Relaxed structures from a DFT study of the intrinsic stacking fault on (111) in a random fcc Cu0.75Ag0.25 alloy

They can include metastable forms and reference structures, such as a clean host or a free molecule. Learned potentials proposed many of the starting structures, and made any amorphous part.

The alloy (18 Ag and 54 Cu atoms), relaxed in r2SCAN:
72
Lattice="7.9131 -4.5687 0 0 9.1373 0 -1.3189 0.7614 12.9405" pbc="T T T"
Cu 5.293 1.574 0.983
Cu 2.741 1.652 1.013
Cu 6.572 3.796 1
Cu 4.072 3.888 1.038
Ag 4.003 -0.753 1.121
Cu 6.61 -0.734 1.128
Ag 0.089 1.471 1.094
Ag 1.409 3.886 1.126
Cu -0.067 6.058 1.054
Cu 1.185 8.215 1.14
Cu 5.349 6.043 1.162
Cu 2.738 6.084 1.191
Ag 6.611 2.307 3.143
Ag 2.486 0.001 3.221
Ag 3.911 2.34 3.225
Cu 1.35 6.704 3.17
Cu 6.588 -2.23 3.282
Cu 5.288 -0.086 3.28
Cu -0.116 0.11 3.272
Cu 0.019 4.521 3.266
Cu 5.283 4.656 3.266
Cu 4.037 6.776 3.268
Cu 1.254 2.359 3.353
Cu 2.679 4.634 3.35
Cu 6.548 -3.72 5.37
Cu 5.297 -1.597 5.385
Ag 6.577 0.716 5.403
Cu 3.888 0.775 5.412
Cu 1.285 0.859 5.42
Cu 0.038 2.998 5.392
Cu 2.615 3.065 5.443
Cu 5.167 3.125 5.407
Cu 1.352 5.24 5.393
Cu 3.981 5.263 5.439
Ag 2.699 7.536 5.409
Ag 0.016 7.674 5.376
Cu 2.554 1.561 7.443
Cu 3.952 -0.852 7.529
Cu 0.035 1.451 7.485
Cu 1.37 3.888 7.475
Cu 5.181 6.07 7.535
Ag 6.68 -0.885 7.627
Cu 1.34 -0.751 7.559
Ag 5.149 1.523 7.61
Cu 3.841 3.858 7.592
Ag 6.537 3.853 7.583
Cu 0.097 6.094 7.612
Cu 2.626 6.069 7.591
Ag 2.64 0.039 9.636
Ag 1.249 2.428 9.615
Cu 3.997 6.739 9.639
Cu 1.333 6.845 9.627
Cu 6.584 2.298 9.749
Cu 5.221 4.537 9.748
Cu 2.661 4.651 9.712
Cu -0.057 9.101 9.693
Cu 6.532 -2.469 9.755
Ag 5.333 -0.077 9.842
Cu 3.947 2.413 9.785
Cu 0.062 4.745 9.772
Cu -0.076 3.158 11.782
Cu 1.396 5.23 11.826
Cu 4.015 5.256 11.845
Cu 6.504 5.276 11.821
Ag 2.754 7.516 11.845
Cu 5.333 -1.597 11.936
Cu 6.555 0.729 11.946
Ag 1.222 0.864 11.9
Cu 4.03 0.862 11.915
Cu 5.255 3.036 11.853
Cu 2.695 3.117 11.869
Ag 0 7.511 11.883

The alloy (18 Ag and 54 Cu atoms), relaxed in r2SCAN:
72
Lattice="7.9131 -4.5687 0 0 9.1373 0 0 -1.5229 12.9379" pbc="T T T"
Ag 5.349 -1.49 1.046
Cu 6.635 0.868 1.015
Cu 0.001 3.045 1.017
Ag 2.639 3.045 1.044
Cu 2.617 -1.521 1.138
Ag 1.203 0.717 1.134
Cu 4.022 0.818 1.116
Cu 5.316 3.014 1.1
Cu 7.841 3.007 1.14
Cu 6.516 5.227 1.08
Cu 3.986 5.261 1.05
Cu 1.404 5.403 1.091
Ag 0.038 4.573 3.117
Cu 6.648 -2.448 3.205
Ag 3.903 -2.346 3.237
Cu 2.685 4.475 3.218
Cu 5.319 4.481 3.19
Cu 1.263 6.99 3.204
Cu 7.882 -4.586 3.316
Cu 2.603 0.049 3.285
Ag 5.256 0.065 3.315
Cu 1.369 2.228 3.302
Cu 3.959 2.329 3.304
Cu 6.601 2.367 3.279
Cu 6.606 -3.899 5.365
Ag 7.872 -1.571 5.387
Cu 5.214 -1.534 5.446
Cu 2.622 -1.43 5.39
Cu 1.361 0.7 5.367
Cu 3.92 0.791 5.448
Cu 2.662 2.958 5.395
Cu 5.288 2.964 5.416
Cu 7.874 3.114 5.381
Ag 4.02 5.228 5.432
Ag 1.322 5.402 5.369
Cu 6.497 0.843 5.459
Cu 3.876 -0.709 7.428
Cu 5.289 -3.15 7.531
Cu 1.367 -0.83 7.466
Cu 2.682 1.607 7.473
Cu 6.497 3.772 7.518
Cu 2.662 6.107 7.549
Ag 6.475 -0.769 7.636
Ag 0.077 1.395 7.61
Cu 5.161 1.576 7.605
Ag 7.869 1.567 7.614
Cu 1.41 3.811 7.599
Cu 3.942 3.777 7.604
Ag 3.991 -2.228 9.597
Ag 2.578 0.151 9.609
Cu 5.326 4.458 9.634
Cu 2.629 4.578 9.619
Cu 7.86 -4.755 9.727
Cu 3.976 2.382 9.727
Cu 1.379 2.456 9.746
Cu 1.287 6.847 9.699
Cu 7.902 0.019 9.777
Cu 5.281 0.146 9.792
Cu 6.543 2.267 9.774
Ag 6.677 -2.36 9.887
Cu 1.216 0.856 11.768
Cu 4.036 0.856 11.845
Cu 2.648 2.997 11.802
Cu 7.828 3.016 11.835
Ag 4.037 5.256 11.792
Cu 6.685 -3.964 11.908
Ag 2.67 -1.404 11.888
Cu 5.347 -1.352 11.91
Cu 6.566 0.798 11.886
Cu 5.306 2.977 11.877
Ag 1.284 5.325 11.88
Cu 0.028 3.041 11.987

The alloy (18 Ag and 54 Cu atoms), relaxed in r2SCAN:
72
Lattice="7.9131 -4.5687 0 0 9.1373 0 1.3189 0.7614 12.9335" pbc="T T T"
Cu 4.072 0.834 0.992
Cu 6.662 0.819 1.004
Cu 5.354 3.091 1.026
Ag 5.355 -1.495 1.074
Cu 7.941 -1.472 1.119
Ag 1.256 0.745 1.146
Ag 2.714 3.054 1.084
Cu 7.837 3.059 1.065
Cu 1.352 5.281 1.08
Cu 4 5.312 1.104
Cu 6.551 5.284 1.091
Cu 2.529 7.494 1.141
Cu 6.707 -0.777 3.244
Ag 3.842 -0.736 3.161
Ag 5.243 1.595 3.217
Ag 7.978 1.559 3.198
Cu 1.329 3.713 3.241
Cu 6.562 3.911 3.23
Cu 2.715 5.977 3.164
Cu 5.28 6.016 3.228
Cu 7.822 -3.012 3.293
Cu 3.955 3.861 3.296
Cu 1.169 8.475 3.307
Cu 2.537 1.56 3.35
Cu 7.943 -1.603 5.38
Ag 5.325 -1.545 5.373
Cu 1.268 0.841 5.397
Cu 3.933 0.818 5.434
Cu 6.537 0.777 5.406
Cu 2.741 2.975 5.379
Cu 5.283 3.088 5.418
Cu 7.764 3.114 5.387
Ag 1.355 5.219 5.403
Cu 4.031 5.263 5.388
Cu 6.606 5.286 5.42
Ag 2.56 7.616 5.399
Cu 5.201 1.583 7.421
Cu 7.814 -3.072 7.539
Cu 6.603 -0.863 7.508
Cu 3.964 -0.767 7.542
Cu 2.682 1.433 7.49
Cu 4.018 3.896 7.468
Ag 7.804 1.504 7.593
Ag 1.417 3.657 7.634
Cu 6.481 3.866 7.587
Cu 2.73 6.079 7.63
Cu 5.264 6.087 7.578
Ag 1.244 8.419 7.612
Cu 6.639 -2.393 9.637
Ag 5.298 0.043 9.581
Ag 3.893 2.431 9.61
Cu 3.958 6.849 9.625
Cu 2.59 -0.026 9.697
Cu 5.297 4.666 9.712
Cu 1.268 2.096 9.767
Cu 6.598 2.419 9.752
Cu 7.858 4.55 9.779
Cu 2.7 4.73 9.779
Cu 1.299 6.854 9.755
Ag 7.986 -0.081 9.857
Ag 5.363 -1.595 11.805
Cu 2.568 3.131 11.819
Cu 5.357 3.131 11.815
Cu 3.995 5.268 11.821
Cu 8.027 -1.649 11.929
Cu 1.236 0.726 11.853
Ag 3.969 0.839 11.874
Cu 6.672 0.904 11.877
Cu 7.88 3.058 11.857
Cu 6.636 5.278 11.872
Ag 2.593 7.558 11.865
Cu 1.339 5.279 11.973

The alloy (18 Ag and 54 Cu atoms), relaxed in r2SCAN:
72
Lattice="7.9131 -4.5687 0 0 9.1373 0 -1.3189 0.7614 12.9423" pbc="T T T"
Cu 4.036 0.814 1.019
Cu 6.638 0.818 0.975
Cu 5.351 3.087 1.024
Cu 1.365 5.282 1.037
Cu -0.078 7.634 1.03
Ag 5.314 -1.491 1.083
Ag 1.239 0.757 1.141
Cu 0.004 3.121 1.134
Ag 2.705 3.054 1.081
Cu 3.997 5.306 1.104
Cu 6.542 5.292 1.08
Cu 2.527 7.501 1.156
Ag 0.059 6.097 3.116
Ag 5.245 1.567 3.201
Cu 1.347 3.747 3.243
Cu 6.613 3.892 3.202
Cu 2.691 5.945 3.165
Cu 5.324 6.008 3.219
Cu 6.598 -0.853 3.263
Ag 3.825 -0.777 3.25
Cu 1.23 -0.679 3.275
Cu -0.044 1.575 3.275
Cu 2.555 1.572 3.348
Cu 3.981 3.855 3.272
Cu -0.004 0.054 5.322
Cu 6.553 2.324 5.347
Cu 5.294 4.47 5.327
Cu 6.625 -2.413 5.371
Cu 5.218 0 5.385
Cu 1.306 2.261 5.393
Cu 3.905 2.32 5.383
Ag -0.035 4.527 5.384
Cu 2.671 4.46 5.368
Ag 4.039 6.739 5.436
Ag 1.338 6.906 5.424
Cu 2.619 0.12 5.463
Cu 3.887 -0.841 7.507
Cu 1.339 -0.724 7.53
Cu 0.076 1.472 7.473
Ag 5.194 1.498 7.541
Cu 2.585 1.624 7.458
Ag 6.614 3.826 7.522
Cu 1.411 3.901 7.515
Ag 6.635 -0.898 7.621
Cu 3.893 3.877 7.554
Cu 5.247 6.024 7.64
Cu 0.053 6.087 7.64
Cu 2.635 6.083 7.639
Ag 2.641 0.046 9.608
Ag 1.249 2.436 9.643
Cu 1.31 6.852 9.625
Cu 6.567 2.304 9.729
Cu 3.964 2.419 9.733
Cu 2.68 4.657 9.723
Cu 4.01 6.752 9.668
Cu -0.066 9.128 9.681
Cu 6.547 -2.438 9.791
Cu 5.248 4.541 9.752
Cu 0.049 4.731 9.776
Ag 5.329 -0.054 9.856
Cu -0.081 3.141 11.838
Cu 2.72 3.122 11.83
Cu 5.237 3.058 11.841
Cu 1.356 5.261 11.812
Cu 6.501 5.307 11.85
Ag 2.712 7.534 11.817
Ag -0.052 7.564 11.847
Cu 5.376 -1.623 11.943
Ag 1.315 0.837 11.891
Cu 4.014 0.904 11.886
Cu 4.001 5.274 11.87
Cu 6.605 0.718 11.969

The alloy (18 Ag and 54 Cu atoms), relaxed in r2SCAN:
72
Lattice="7.9131 -4.5687 0 0 9.1373 0 0 -1.5229 12.9449" pbc="T T T"
Cu 4.062 0.817 1.026
Cu 6.646 0.808 0.956
Cu 5.368 3.088 1.038
Cu 7.841 3.084 1.01
Cu 1.367 5.261 1.017
Cu 6.556 -3.835 1.075
Ag 5.307 -1.502 1.075
Cu 0.005 3.114 1.118
Ag 2.726 3.055 1.089
Cu 4.007 5.297 1.122
Ag 1.26 0.761 1.152
Cu 2.52 7.486 1.171
Ag 0.064 6.126 3.08
Cu 5.327 -3.12 3.224
Ag 3.832 -0.765 3.246
Cu 6.598 -0.829 3.232
Ag 5.262 1.575 3.216
Cu 1.355 3.753 3.228
Cu 6.615 3.912 3.215
Cu 2.694 5.938 3.168
Cu 7.871 -2.973 3.279
Cu 1.224 -0.636 3.296
Cu 2.589 1.587 3.346
Cu 3.991 3.853 3.309
Cu 6.594 -2.323 5.341
Ag 7.894 -0.016 5.33
Cu 7.863 -4.453 5.358
Ag 4.013 -2.378 5.42
Cu 5.214 0.033 5.419
Cu 2.613 0.116 5.441
Cu 1.35 2.251 5.357
Cu 3.941 2.292 5.436
Cu 6.52 2.387 5.373
Cu 2.668 4.443 5.395
Cu 5.307 4.499 5.368
Ag 1.326 6.921 5.373
Cu 6.449 -3.772 7.466
Cu 2.648 -1.452 7.509
Cu 5.239 -1.483 7.514
Cu 1.349 0.797 7.478
Cu 3.92 0.788 7.502
Ag 0.052 3.002 7.549
Cu 2.682 2.996 7.546
Cu 5.182 3.071 7.52
Cu 3.943 5.2 7.517
Ag 6.538 0.812 7.596
Ag 7.867 3.181 7.601
Cu 1.457 5.348 7.602
Ag 3.895 -2.359 9.592
Cu 2.617 4.446 9.617
Cu 5.343 4.432 9.625
Cu 7.906 0.019 9.73
Ag 2.599 0.098 9.672
Cu 4.021 2.325 9.698
Cu 1.218 6.806 9.688
Cu 7.885 -4.596 9.812
Ag 6.599 -2.327 9.77
Cu 5.278 0.057 9.764
Cu 1.341 2.348 9.775
Cu 6.576 2.271 9.821
Cu 6.565 0.756 11.848
Cu 2.675 2.936 11.795
Ag 4.03 5.2 11.818
Cu 6.684 -3.884 11.92
Ag 2.657 -1.483 11.915
Cu 5.341 -1.423 11.878
Cu 1.251 0.832 11.87
Cu 4.059 0.814 11.85
Cu 0.001 2.979 11.926
Cu 5.326 2.973 11.888
Cu 7.839 3.05 11.852
Ag 1.275 5.261 11.851

The alloy (18 Ag and 54 Cu atoms), relaxed in r2SCAN:
72
Lattice="7.9131 -4.5687 0 0 9.1373 0 1.3189 0.7614 12.9372" pbc="T T T"
Cu 6.662 0.83 0.933
Cu 4.065 0.827 1.006
Cu 5.355 3.099 1.04
Cu 1.363 5.267 1.017
Ag 5.343 -1.477 1.066
Cu 7.939 -1.444 1.108
Ag 1.265 0.766 1.131
Ag 2.731 3.068 1.091
Cu 7.821 3.099 1.051
Cu 6.553 5.313 1.085
Cu 4.014 5.304 1.172
Cu 2.494 7.491 1.176
Ag 7.972 1.53 3.096
Ag 3.837 -0.777 3.219
Cu 6.616 -0.846 3.244
Ag 5.264 1.562 3.198
Cu 1.366 3.742 3.236
Cu 6.608 3.906 3.233
Cu 2.688 5.933 3.177
Cu 5.339 6.02 3.235
Cu 7.885 -2.985 3.279
Cu 2.595 1.575 3.33
Cu 4.004 3.851 3.322
Cu 1.22 8.49 3.284
Cu 6.61 -2.36 5.36
Ag 7.915 -0.063 5.36
Cu 5.223 0.004 5.394
Cu 2.621 0.083 5.413
Cu 1.372 2.22 5.364
Cu 3.952 2.289 5.416
Cu 6.508 2.369 5.37
Cu 2.686 4.458 5.387
Cu 5.308 4.501 5.407
Cu 7.868 4.655 5.362
Ag 4.016 6.763 5.411
Ag 1.33 6.899 5.368
Cu 3.892 0.799 7.433
Cu 5.29 -1.613 7.505
Cu 1.368 0.689 7.463
Cu 2.698 3.089 7.472
Cu 5.172 3.099 7.547
Cu 6.488 5.314 7.527
Cu 2.645 7.607 7.547
Ag 8.002 -1.659 7.591
Ag 6.505 0.771 7.558
Ag 7.863 3.102 7.579
Cu 1.426 5.316 7.601
Cu 3.942 5.296 7.587
Ag 3.966 -0.763 9.579
Ag 2.532 1.605 9.64
Cu 5.32 1.673 9.705
Cu 3.974 3.842 9.68
Cu 6.54 3.824 9.732
Cu 1.416 3.937 9.735
Cu 5.268 5.983 9.652
Cu 2.652 6.058 9.652
Cu 1.241 8.391 9.703
Cu 7.811 -3.185 9.761
Ag 6.706 -0.752 9.81
Cu 8.01 1.592 9.783
Cu 6.669 0.908 11.84
Cu 2.622 3.131 11.842
Cu 5.303 3.118 11.804
Cu 7.815 3.099 11.828
Cu 3.924 5.247 11.767
Cu 9.105 -3.814 11.863
Cu 8.06 -1.596 11.897
Ag 4 0.821 11.879
Cu 1.276 5.245 11.864
Cu 6.592 5.278 11.887
Ag 5.267 7.484 11.918
Ag 2.496 7.556 11.859

The alloy (18 Ag and 54 Cu atoms), relaxed in r2SCAN:
72
Lattice="7.9138 -4.569 0 0 9.1381 0 -1.319 0.7615 12.9371" pbc="T T T"
Ag 1.315 -0.724 1.024
Cu 4.04 3.823 1.029
Cu 6.517 -0.897 1.129
Ag 7.797 1.444 1.133
Cu -0.088 1.48 1.096
Cu 2.707 1.515 1.052
Ag 1.31 3.693 1.051
Cu 5.31 6.044 1.129
Cu 2.686 6.071 1.054
Cu 3.969 -0.675 1.163
Cu 5.184 1.605 1.153
Cu 6.526 3.87 1.157
Cu 5.396 0.06 3.148
Cu 2.586 0.096 3.211
Cu 1.268 2.172 3.231
Cu 3.957 2.257 3.161
Ag 2.687 4.547 3.236
Cu 6.65 -2.299 3.25
Ag 4.022 -2.179 3.277
Cu -0.086 0.063 3.257
Cu 6.456 2.328 3.268
Cu -0.027 4.447 3.318
Cu 5.334 4.582 3.264
Ag 1.255 6.879 3.329
Ag 4.008 0.634 5.303
Cu 6.667 0.69 5.273
Cu 0.002 2.964 5.344
Cu 5.214 3.186 5.324
Cu 6.552 -3.745 5.418
Cu 5.339 -1.594 5.401
Cu 1.238 0.712 5.354
Ag 2.617 3.031 5.422
Cu 1.286 5.289 5.512
Cu 3.987 5.39 5.487
Cu 2.604 7.55 5.528
Ag -0.131 7.632 5.496
Ag 6.644 -0.819 7.475
Cu -0.003 1.472 7.544
Ag 5.38 1.657 7.479
Cu 2.67 6.03 7.544
Cu 3.88 -0.935 7.57
Ag 2.62 1.465 7.613
Cu 1.401 3.834 7.621
Cu 3.992 3.915 7.594
Cu 6.605 3.948 7.642
Cu 0.094 6.079 7.555
Cu 5.27 6.068 7.559
Cu 1.292 8.372 7.561
Cu 6.608 -2.388 9.708
Cu -0.012 0.047 9.716
Cu 2.569 0.039 9.729
Ag 5.197 -0.014 9.711
Cu 3.92 2.398 9.7
Cu 6.615 2.385 9.698
Cu 2.744 4.553 9.74
Cu 5.297 4.612 9.658
Cu 4.043 6.759 9.687
Ag 1.378 6.877 9.676
Cu 1.322 2.248 9.755
Ag 0.052 4.516 9.77
Cu 6.591 -3.742 11.803
Cu 1.258 0.809 11.798
Ag 5.275 3.174 11.834
Cu 0.005 7.593 11.82
Cu 5.374 -1.569 11.909
Ag 2.686 -1.507 11.929
Cu 6.637 0.748 11.852
Ag 3.929 0.862 11.949
Cu -0.017 2.94 11.867
Cu 2.525 3.131 11.852
Cu 1.363 5.318 11.915
Cu 3.97 5.378 11.862

The alloy (18 Ag and 54 Cu atoms), relaxed in r2SCAN:
72
Lattice="7.9138 -4.569 0 0 9.1381 0 0 -1.523 12.946" pbc="T T T"
Cu 6.597 -3.79 0.989
Ag 2.597 3.017 1.006
Cu 5.294 3.066 1.032
Cu 4.041 5.31 1.046
Ag 1.171 5.411 1.03
Cu 7.818 -1.539 1.052
Ag 2.614 -1.437 1.086
Cu 1.205 0.795 1.089
Cu 3.948 0.776 1.108
Cu 5.333 -1.57 1.178
Cu 6.491 0.794 1.223
Cu 7.817 3.178 1.18
Cu 6.696 -2.273 3.158
Cu 3.902 -2.208 3.234
Cu 5.282 -0.068 3.193
Cu 7.786 -0.038 3.244
Cu 1.271 2.237 3.24
Ag 5.355 4.652 3.241
Cu 0.059 0.036 3.253
Cu 2.587 0.004 3.259
Ag 4.017 2.258 3.252
Cu 6.686 2.282 3.272
Ag 2.572 4.638 3.274
Cu 1.246 6.978 3.305
Ag 5.323 -1.661 5.332
Cu 1.321 0.715 5.335
Cu 6.552 0.889 5.328
Cu 0.071 2.967 5.268
Cu 6.639 -3.893 5.399
Cu 2.567 -1.546 5.372
Cu 7.881 3.121 5.435
Ag 3.957 0.754 5.452
Cu 2.603 3.01 5.472
Cu 5.327 3.096 5.491
Cu 3.929 5.25 5.501
Ag 1.199 5.351 5.469
Cu 1.322 -0.806 7.549
Ag 6.704 -0.633 7.489
Ag 0.026 1.451 7.469
Cu 3.984 3.727 7.514
Cu 1.408 3.785 7.517
Cu 2.616 6.095 7.535
Cu 5.182 -3.238 7.575
Ag 3.948 -0.814 7.646
Cu 2.702 1.546 7.604
Cu 5.328 1.624 7.617
Cu 6.596 3.764 7.578
Cu 0.026 6.224 7.643
Ag 2.69 4.588 9.628
Ag 6.498 -2.321 9.711
Cu 0.009 -0.125 9.729
Cu 5.269 0.103 9.735
Ag 1.348 2.234 9.744
Cu 4.051 2.251 9.714
Cu 6.637 2.286 9.706
Cu 5.363 4.429 9.669
Cu 0.029 4.656 9.698
Cu 1.316 6.91 9.714
Cu 3.865 -2.236 9.758
Cu 2.626 -0.029 9.768
Cu 2.554 -1.428 11.849
Cu 3.908 0.807 11.791
Cu 5.309 2.999 11.838
Cu 1.347 5.401 11.773
Cu 6.683 -3.904 11.872
Cu 1.26 0.701 11.862
Ag 6.686 0.78 11.906
Cu 0.029 2.967 11.878
Cu 2.676 3.024 11.851
Ag 4.034 5.27 11.864
Cu 0.042 7.636 11.874
Ag 5.244 -1.49 11.969

The alloy (18 Ag and 54 Cu atoms), relaxed in r2SCAN:
72
Lattice="7.9138 -4.569 0 0 9.1381 0 1.319 0.7615 12.936" pbc="T T T"
Ag 2.57 2.971 1.031
Cu 4.073 5.259 0.998
Cu 6.597 5.285 1.017
Ag 1.245 5.354 1.009
Cu 7.813 -1.59 1.085
Cu 5.349 -1.53 1.138
Ag 2.678 -1.376 1.07
Cu 1.195 0.771 1.078
Cu 5.333 3.038 1.073
Cu 7.892 3.121 1.129
Cu 3.999 0.841 1.197
Cu 6.562 0.759 1.193
Cu 7.977 -3.057 3.218
Cu 6.651 -0.748 3.18
Cu 5.314 1.504 3.201
Cu 7.87 1.59 3.243
Ag 3.932 3.727 3.22
Cu 6.68 3.797 3.184
Ag 2.611 6.115 3.234
Cu 1.251 8.461 3.233
Cu 4.079 -0.642 3.281
Cu 2.595 1.416 3.283
Cu 1.206 3.741 3.289
Ag 5.369 6.106 3.271
Cu 7.875 -1.627 5.33
Cu 7.946 3.167 5.338
Cu 1.355 5.258 5.333
Ag 6.615 0.657 5.364
Cu 1.291 0.836 5.425
Cu 3.898 0.817 5.374
Cu 2.596 2.996 5.374
Ag 5.331 3.114 5.428
Cu 6.673 5.363 5.449
Ag 2.62 7.686 5.428
Cu 5.271 -1.582 5.469
Cu 3.937 5.326 5.5
Cu 3.942 -0.73 7.538
Ag 7.992 1.661 7.533
Ag 1.281 3.73 7.472
Cu 5.307 6.023 7.494
Cu 2.695 6.097 7.503
Cu 7.902 -3.097 7.556
Cu 6.477 -0.934 7.584
Cu 2.618 1.49 7.562
Ag 5.238 1.523 7.645
Cu 3.982 3.853 7.585
Cu 6.64 3.92 7.616
Cu 1.354 8.498 7.618
Cu 6.672 -2.435 9.65
Ag 3.999 6.875 9.609
Ag 7.787 -0.041 9.742
Cu 2.618 0.058 9.711
Cu 5.159 0.067 9.747
Cu 1.308 2.163 9.732
Cu 6.562 2.394 9.747
Ag 2.632 4.532 9.732
Cu 5.347 4.535 9.698
Cu 7.949 4.566 9.686
Cu 1.345 6.946 9.706
Cu 3.921 2.277 9.772
Ag 5.349 -1.593 11.838
Cu 3.851 0.872 11.836
Cu 5.214 3.103 11.803
Cu 3.992 5.285 11.83
Cu 6.63 5.272 11.818
Cu 2.664 7.685 11.782
Cu 7.983 -1.632 11.897
Cu 1.345 0.778 11.862
Cu 2.557 2.993 11.857
Ag 7.993 3.058 11.892
Cu 1.315 5.236 11.898
Ag 6.511 0.813 11.979

The alloy (18 Ag and 54 Cu atoms), relaxed in r2SCAN:
72
Lattice="7.9138 -4.569 0 0 9.1381 0 -1.319 0.7615 12.9444" pbc="T T T"
Ag 2.654 -1.378 1.029
Ag 2.592 3 1.033
Cu 4.085 5.302 0.986
Cu 6.604 5.292 1.043
Ag 1.243 5.364 1.031
Cu 5.352 -1.491 1.129
Cu 1.2 0.783 1.071
Cu -0.087 2.99 1.099
Cu 5.338 3.049 1.052
Cu 6.562 0.763 1.169
Cu 3.995 0.852 1.168
Cu -0.045 7.692 1.156
Cu 1.252 -0.67 3.229
Cu 6.71 -0.705 3.19
Cu 3.948 -0.64 3.203
Cu 0.064 1.539 3.22
Cu 2.565 1.45 3.217
Cu 5.344 1.521 3.169
Ag 4.016 3.803 3.192
Ag 2.63 6.144 3.25
Ag 5.38 -2.958 3.257
Cu 1.272 3.761 3.303
Cu 6.676 3.806 3.251
Cu -0.078 6.12 3.252
Ag 5.288 -0.085 5.314
Cu 2.578 -0.016 5.333
Cu 6.609 2.359 5.34
Cu 0.055 4.54 5.349
Cu 6.68 -2.367 5.407
Cu -0.017 0.056 5.376
Cu 1.238 2.293 5.359
Ag 3.92 2.296 5.354
Ag 1.299 6.882 5.443
Cu 2.629 4.556 5.462
Cu 5.344 4.589 5.48
Cu 4.007 6.764 5.509
Ag 6.622 -0.875 7.54
Cu 6.644 3.845 7.545
Cu 1.372 3.866 7.514
Cu 2.694 6.015 7.547
Cu 0.008 6.09 7.504
Cu 1.241 8.419 7.528
Cu 3.789 -0.9 7.561
Cu -0.048 1.441 7.577
Ag 2.553 1.532 7.575
Ag 5.317 1.589 7.603
Cu 3.976 3.901 7.59
Cu 5.28 6.02 7.571
Ag 1.358 6.884 9.602
Cu -0.039 0.036 9.709
Cu 2.522 0.081 9.707
Cu 1.276 2.27 9.749
Cu 3.894 2.374 9.736
Cu 6.62 2.356 9.715
Cu 2.714 4.531 9.698
Cu 5.314 4.537 9.664
Cu 4.042 6.689 9.652
Cu 6.587 -2.426 9.776
Ag 5.156 -0.086 9.777
Ag 0.024 4.532 9.754
Cu 1.209 0.87 11.808
Cu 2.564 3.112 11.793
Cu 1.362 5.309 11.846
Cu 3.999 5.28 11.823
Ag 2.721 7.562 11.817
Cu 0.021 7.669 11.784
Cu 6.623 -3.801 11.888
Cu 5.353 -1.635 11.937
Cu 6.6 0.672 11.913
Cu -0.072 2.996 11.876
Ag 5.352 3.062 11.884
Ag 3.866 0.828 11.966

The alloy (18 Ag and 54 Cu atoms), relaxed in r2SCAN:
72
Lattice="7.9138 -4.569 0 0 9.1381 0 0 -1.523 12.9469" pbc="T T T"
Cu 6.595 -3.83 1.038
Ag 2.602 2.984 1.025
Cu 4.061 5.298 1.02
Ag 1.235 5.352 1.038
Cu 7.829 -1.579 1.063
Cu 5.351 -1.496 1.121
Ag 2.644 -1.395 1.071
Cu 1.199 0.777 1.066
Cu 4.007 0.825 1.137
Cu 5.33 3.053 1.07
Cu 6.558 0.765 1.153
Cu 7.86 3.129 1.156
Cu 1.223 -0.67 3.242
Cu 6.699 -0.714 3.155
Cu 3.944 -0.65 3.222
Cu 2.575 1.429 3.199
Cu 0.038 1.536 3.193
Cu 5.318 1.512 3.161
Cu 7.798 1.569 3.248
Ag 3.978 3.787 3.223
Cu 6.641 3.82 3.239
Ag 5.338 -2.958 3.257
Cu 1.262 3.734 3.268
Ag 2.574 6.136 3.299
Ag 5.334 -0.096 5.315
Cu 2.559 -0.031 5.324
Cu 1.304 2.224 5.289
Cu 6.543 2.416 5.339
Cu 0.067 4.538 5.264
Cu 7.845 -4.499 5.354
Cu 6.649 -2.341 5.385
Ag 3.937 2.263 5.395
Cu 3.928 -2.316 5.501
Cu 2.595 4.563 5.479
Cu 5.287 4.624 5.464
Ag 1.204 6.904 5.484
Cu 1.248 0.642 7.441
Ag 0.064 3.036 7.449
Cu 6.582 -3.86 7.509
Cu 5.223 -1.629 7.536
Ag 6.634 0.85 7.548
Cu 2.697 3.105 7.498
Cu 3.999 5.341 7.515
Cu 2.598 -1.587 7.618
Ag 3.847 0.712 7.638
Cu 5.278 3.142 7.587
Cu 7.874 3.134 7.635
Cu 1.372 5.371 7.565
Cu 3.911 -2.222 9.641
Ag 2.674 4.586 9.646
Ag 6.573 -2.324 9.71
Cu 0.016 -0.091 9.729
Cu 5.259 0.026 9.728
Ag 1.441 2.152 9.684
Cu 6.629 2.329 9.741
Cu 5.374 4.492 9.673
Cu 0.02 4.615 9.735
Cu 1.268 6.873 9.723
Cu 2.621 -0.13 9.78
Cu 4.114 2.287 9.762
Cu 2.553 -1.453 11.841
Cu 3.902 0.8 11.791
Cu 1.33 5.384 11.812
Cu 6.684 -3.904 11.903
Ag 5.233 -1.49 11.932
Cu 1.269 0.696 11.864
Ag 6.663 0.784 11.895
Cu 0.062 2.957 11.867
Cu 2.682 3.004 11.852
Cu 5.318 3.016 11.872
Ag 4.026 5.279 11.852
Cu 0.036 7.638 11.885
